Relaxed point defects in Sr2La2O5 (Cmce)

Each is one defect in a periodic cell, named by the atoms that it adds and removes. Nearby atoms may have rearranged, and its site needn't be the most stable one. Unless it was free, the lattice is the bulk crystal's, which may come from another functional.

One O vacancy (La12O29Sr12, charge +2), relaxed in r2SCAN:
53
Lattice="0 -6.8212 6.8575 6.1382 3.4106 6.8575 -6.1382 3.4106 6.8575" pbc="T T T"
O -1.507 0.897 2.253
O 1.51 0.902 2.261
La 0.001 -1.188 2.397
O -1.611 -1.129 4.506
O 1.611 -1.131 4.507
La 0.001 1.138 4.589
La 0.001 -2.26 5.762
O -1.581 2.33 5.789
O 1.577 2.332 5.791
Sr -2.555 0.007 6.846
Sr 3.534 3.407 6.849
O 0 0.003 6.859
Sr 2.554 0.005 6.863
Sr -3.533 3.411 6.864
O -4.629 1.248 7.738
O 4.638 1.251 7.73
O -1.578 -2.325 7.909
O 1.581 -2.324 7.912
La -0.003 2.271 7.999
La -0.005 -4.457 8.063
La -0.001 -1.116 9.135
O -1.619 1.103 9.239
O 1.624 1.105 9.237
Sr 2.559 3.371 10.245
Sr -2.56 -3.373 10.326
O -0.002 -3.441 10.274
Sr 2.556 -3.374 10.311
Sr -3.578 0 10.278
Sr 3.576 -0.003 10.29
Sr -2.555 3.372 10.26
O 0.002 3.439 10.296
O -1.625 -1.107 11.332
O 1.619 -1.104 11.33
La -0.001 1.115 11.434
La 0.005 4.452 12.508
La 0.003 -2.273 12.57
O -1.583 2.321 12.658
O 1.577 2.321 12.66
O -4.639 -1.255 12.84
O 4.628 -1.251 12.831
Sr -2.555 -0.008 13.708
O -0.001 -0.006 13.711
Sr 2.554 -0.009 13.723
O -1.576 -2.334 14.779
O 1.581 -2.332 14.781
La -0.004 2.255 14.808
La -0.002 -1.14 15.981
O -1.612 1.127 16.063
O 1.61 1.125 16.063
O -0.001 3.408 17.142
La 0.001 1.183 18.173
O -1.51 -0.905 18.31
O 1.506 -0.899 18.319

One O vacancy (La12O29Sr12), relaxed in r2SCAN:
53
Lattice="0 -6.8212 6.8575 6.1382 3.4106 6.8575 -6.1382 3.4106 6.8575" pbc="T T T"
La -0.027 -1.152 2.282
O -1.541 1.069 2.385
O -0.003 -3.405 3.432
O 1.612 -1.061 4.449
O -1.612 -1.093 4.47
La -0.031 1.138 4.581
La 0.028 -2.25 5.693
O -1.605 2.319 5.781
O 1.568 2.353 5.846
Sr 2.531 0.01 6.845
O 0.021 -6.796 6.877
Sr -2.536 -0.016 6.857
O -0.007 -0.005 6.852
Sr 3.612 3.401 6.868
O -1.587 -2.353 7.913
O 1.589 -2.286 7.878
O -4.555 1.071 7.881
O 4.541 1.088 7.879
La -0.057 -4.506 7.958
La 0.008 2.265 8.001
La 0.007 -1.138 9.141
O -1.582 1.061 9.245
O 1.602 1.089 9.245
Sr -2.528 -3.405 10.273
O 0.028 -3.431 10.26
Sr -3.609 -0.005 10.278
Sr 3.605 0.027 10.299
Sr -2.494 3.379 10.298
O 0.01 3.414 10.296
Sr 2.532 3.426 10.284
Sr 2.556 -3.325 10.366
O -1.614 -1.122 11.33
O 1.576 -1.049 11.344
La -0.001 1.133 11.439
La -0.015 -2.278 12.576
La 0.007 4.553 12.58
O 4.534 -1.102 12.681
O -4.566 -1.048 12.66
O -1.59 2.333 12.673
O 1.588 2.317 12.674
Sr -3.593 -3.42 13.653
O -0.018 -0.008 13.725
Sr 2.52 -0.003 13.716
Sr -2.558 -0.023 13.751
O -1.513 -2.41 14.72
O 1.636 -2.296 14.791
La -0.006 2.267 14.859
La -0.002 -1.148 16.001
O -1.589 1.09 16.113
O 1.594 1.087 16.097
O -1.581 -1.065 18.214
O 1.591 -1.074 18.184
La -0.001 1.14 18.286

One O vacancy (La12O29Sr12, charge +1, atomic moments summing to 0.4 μB), relaxed in r2SCAN:
53
Lattice="0 -6.8212 6.8575 6.1382 3.4106 6.8575 -6.1382 3.4106 6.8575" pbc="T T T"
O -1.543 0.984 2.315
O 1.557 0.991 2.321
La 0.006 -1.161 2.352
O -1.597 -1.11 4.489
O 1.609 -1.111 4.491
La 0.007 1.141 4.578
La 0.008 -2.271 5.733
O -1.584 2.329 5.798
O 1.59 2.333 5.8
Sr -2.537 0.006 6.842
Sr 3.587 3.405 6.848
O 0.008 0.001 6.858
Sr 2.554 0.005 6.859
Sr -3.573 3.41 6.861
O -4.578 1.171 7.819
O 4.601 1.167 7.817
O -1.576 -2.331 7.901
O 1.594 -2.325 7.903
La 0.002 -4.495 8.029
La 0.003 2.269 7.997
La 0.003 -1.132 9.136
O -1.596 1.094 9.246
O 1.615 1.096 9.242
Sr -2.541 -3.397 10.306
O 0.004 -3.435 10.274
Sr 2.551 -3.397 10.293
O -6.134 -0.004 10.284
Sr -3.588 -0.002 10.277
Sr 3.596 -0.004 10.29
Sr -2.539 3.392 10.275
O 0.006 3.428 10.293
Sr 2.552 3.392 10.263
O -1.604 -1.103 11.324
O 1.607 -1.098 11.322
La 0.007 1.126 11.432
La 0.009 4.489 12.538
La 0.007 -2.274 12.57
O 4.591 -1.178 12.746
O -1.581 2.321 12.664
O 1.589 2.324 12.665
O -4.587 -1.173 12.752
Sr -2.539 -0.01 13.708
O 0.006 -0.007 13.709
Sr 2.552 -0.013 13.724
O -1.578 -2.339 14.767
O 1.597 -2.335 14.768
La 0.004 2.264 14.834
La 0.004 -1.147 15.989
O -1.596 1.106 16.078
O 1.61 1.103 16.076
O -1.545 -0.995 18.247
La 0.009 1.154 18.216
O 1.554 -0.992 18.251
